Relaxed crystal structures

Re2Al (I4/mmm), relaxed in PBE:
{"group": "I4/mmm", "cell": {"a": 2.998, "c": 9.654}, "sites": [["Re", "4e", 0, 0, 0.3309], ["Al", "2a", 0, 0, 0]]}

TaW2 (I4/mmm), relaxed in PBE:
{"group": "I4/mmm", "cell": {"a": 3.215, "c": 9.701}, "sites": [["W", "4e", 0, 0, 0.3296], ["Ta", "2a", 0, 0, 0]]}

Ta2Os (I4/mmm), relaxed in PBE:
{"group": "I4/mmm", "cell": {"a": 3.205, "c": 9.839}, "sites": [["Ta", "4e", 0, 0, 0.3365], ["Os", "2a", 0, 0, 0]]}

Ta2Re (I4/mmm), relaxed in PBE:
{"group": "I4/mmm", "cell": {"a": 3.215, "c": 9.86}, "sites": [["Ta", "4e", 0, 0, 0.3396], ["Re", "2a", 0, 0, 0]]}

TaRe2 (I4/mmm), relaxed in PBE:
{"group": "I4/mmm", "cell": {"a": 3.176, "c": 9.506}, "sites": [["Re", "4e", 0, 0, 0.3346], ["Ta", "2a", 0, 0, 0]]}

TaOs2 (I4/mmm), relaxed in PBE:
{"group": "I4/mmm", "cell": {"a": 2.784, "c": 12.156}, "sites": [["Os", "4e", 0, 0, 0.3209], ["Ta", "2a", 0, 0, 0]]}
